Relaxed structures: CsLuScF7

In CsLuScF7, every Sc atom was replaced by Ga, Y, In or La. Each began in the structure of CsLuScF7, and the atoms and the lattice relaxed within its symmetry.

CsLuScF7 (Amm2), relaxed in SOGGA (VASP):
{"group": "Amm2", "cell": {"a": 4.218, "b": 6.702, "c": 11.13}, "sites": [["Cs", "2a", 0, 0, 0.9997], ["F", "2a", 0, 0, 0.3026], ["F", "2a", 0, 0, 0.7], ["F", "2b", 0.5, 0, 0.4941], ["F", "4e", 0.5, 0.1816, 0.1509], ["F", "4e", 0.5, 0.1976, 0.8519], ["Lu", "2b", 0.5, 0, 0.6902], ["Sc", "2b", 0.5, 0, 0.3077]]}

CsLuGaF7 (Amm2), unstable to distortion according to a learned potential, relaxed in PBEsol (our DFT code):
{"group": "Amm2", "cell": {"a": 4.146, "b": 6.545, "c": 11.019}, "sites": [["Cs", "2a", 0, 0, 0.999], ["F", "2a", 0, 0, 0.3036], ["F", "2a", 0, 0, 0.7049], ["F", "2b", 0.5, 0, 0.4903], ["F", "4e", 0.5, 0.1769, 0.1523], ["F", "4e", 0.5, 0.2088, 0.851], ["Ga", "2b", 0.5, 0, 0.308], ["Lu", "2b", 0.5, 0, 0.6876]]}

CsLuGaF7 (Amm2), unstable to distortion according to a learned potential, relaxed in SOGGA (VASP):
{"group": "Amm2", "cell": {"a": 4.15, "b": 6.554, "c": 10.994}, "sites": [["Cs", "2a", 0, 0, 0.9989], ["F", "2a", 0, 0, 0.3031], ["F", "2a", 0, 0, 0.7059], ["F", "2b", 0.5, 0, 0.49], ["F", "4e", 0.5, 0.1766, 0.152], ["F", "4e", 0.5, 0.2086, 0.8513], ["Ga", "2b", 0.5, 0, 0.3077], ["Lu", "2b", 0.5, 0, 0.6878]]}

CsYLuF7 (Amm2), relaxed in PBEsol (our DFT code):
{"group": "Amm2", "cell": {"a": 4.333, "b": 6.918, "c": 11.405}, "sites": [["Cs", "2a", 0, 0, 0.0003], ["F", "2a", 0, 0, 0.299], ["F", "2a", 0, 0, 0.6994], ["F", "2b", 0.5, 0, 0.5021], ["F", "4e", 0.5, 0.1862, 0.851], ["F", "4e", 0.5, 0.1914, 0.1482], ["Lu", "2b", 0.5, 0, 0.6922], ["Y", "2b", 0.5, 0, 0.3088]]}

CsYLuF7 (Amm2), relaxed in SOGGA (VASP):
{"group": "Amm2", "cell": {"a": 4.332, "b": 6.918, "c": 11.386}, "sites": [["Cs", "2a", 0, 0, 0.0002], ["F", "2a", 0, 0, 0.2985], ["F", "2a", 0, 0, 0.7001], ["F", "2b", 0.5, 0, 0.5017], ["F", "4e", 0.5, 0.1867, 0.8514], ["F", "4e", 0.5, 0.1909, 0.1479], ["Lu", "2b", 0.5, 0, 0.6923], ["Y", "2b", 0.5, 0, 0.3086]]}

CsLuInF7 (Amm2), relaxed in PBEsol (our DFT code):
{"group": "Amm2", "cell": {"a": 4.263, "b": 6.774, "c": 11.275}, "sites": [["Cs", "2a", 0, 0, 0.0008], ["F", "2a", 0, 0, 0.3024], ["F", "2a", 0, 0, 0.6986], ["F", "2b", 0.5, 0, 0.4981], ["F", "4e", 0.5, 0.1859, 0.1492], ["F", "4e", 0.5, 0.1921, 0.8513], ["In", "2b", 0.5, 0, 0.3085], ["Lu", "2b", 0.5, 0, 0.6905]]}

CsLuInF7 (Amm2), relaxed in SOGGA (VASP):
{"group": "Amm2", "cell": {"a": 4.267, "b": 6.781, "c": 11.256}, "sites": [["Cs", "2a", 0, 0, 0.0007], ["F", "2a", 0, 0, 0.3018], ["F", "2a", 0, 0, 0.6996], ["F", "2b", 0.5, 0, 0.4979], ["F", "4e", 0.5, 0.1857, 0.1489], ["F", "4e", 0.5, 0.1922, 0.8517], ["In", "2b", 0.5, 0, 0.3082], ["Lu", "2b", 0.5, 0, 0.6907]]}

CsLaLuF7 (Amm2), relaxed in PBEsol (our DFT code):
{"group": "Amm2", "cell": {"a": 4.436, "b": 7.186, "c": 11.689}, "sites": [["Cs", "2a", 0, 0, 0.0041], ["F", "2a", 0, 0, 0.2707], ["F", "2a", 0, 0, 0.704], ["F", "2b", 0.5, 0, 0.5113], ["F", "4e", 0.5, 0.1772, 0.8526], ["F", "4e", 0.5, 0.2045, 0.148], ["La", "2b", 0.5, 0, 0.3118], ["Lu", "2b", 0.5, 0, 0.6969]]}

CsLaLuF7 (Amm2), relaxed in SOGGA (VASP):
{"group": "Amm2", "cell": {"a": 4.433, "b": 7.179, "c": 11.668}, "sites": [["Cs", "2a", 0, 0, 0.0039], ["F", "2a", 0, 0, 0.2708], ["F", "2a", 0, 0, 0.7045], ["F", "2b", 0.5, 0, 0.5108], ["F", "4e", 0.5, 0.1778, 0.853], ["F", "4e", 0.5, 0.2037, 0.1478], ["La", "2b", 0.5, 0, 0.3116], ["Lu", "2b", 0.5, 0, 0.6969]]}

CsYLuF7 (Amm2), held on the lattice of CsLuScF7, relaxed in r2SCAN (our DFT code):
{"group": "Amm2", "cell": {"a": 4.227, "b": 6.702, "c": 11.203}, "sites": [["Cs", "2a", 0, 0, 0.0011], ["F", "2a", 0, 0, 0.2893], ["F", "2a", 0, 0, 0.7047], ["F", "2b", 0.5, 0, 0.5026], ["F", "4e", 0.5, 0.185, 0.8552], ["F", "4e", 0.5, 0.1906, 0.1448], ["Lu", "2b", 0.5, 0, 0.6931], ["Y", "2b", 0.5, 0, 0.3091]]}

CsYLuF7 (Amm2), held on the lattice of CsLuScF7, relaxed in PBEsol (our DFT code):
{"group": "Amm2", "cell": {"a": 4.213, "b": 6.693, "c": 11.144}, "sites": [["Cs", "2a", 0, 0, 0.0011], ["F", "2a", 0, 0, 0.2887], ["F", "2a", 0, 0, 0.7054], ["F", "2b", 0.5, 0, 0.5023], ["F", "4e", 0.5, 0.1854, 0.8558], ["F", "4e", 0.5, 0.1904, 0.1444], ["Lu", "2b", 0.5, 0, 0.6933], ["Y", "2b", 0.5, 0, 0.3087]]}

CsYLuF7 (Amm2), held on the lattice of CsLuScF7, relaxed in SOGGA (VASP):
{"group": "Amm2", "cell": {"a": 4.217, "b": 6.702, "c": 11.13}, "sites": [["Cs", "2a", 0, 0, 0.0009], ["F", "2a", 0, 0, 0.2888], ["F", "2a", 0, 0, 0.7065], ["F", "2b", 0.5, 0, 0.5018], ["F", "4e", 0.5, 0.186, 0.8561], ["F", "4e", 0.5, 0.19, 0.1441], ["Lu", "2b", 0.5, 0, 0.6934], ["Y", "2b", 0.5, 0, 0.3083]]}
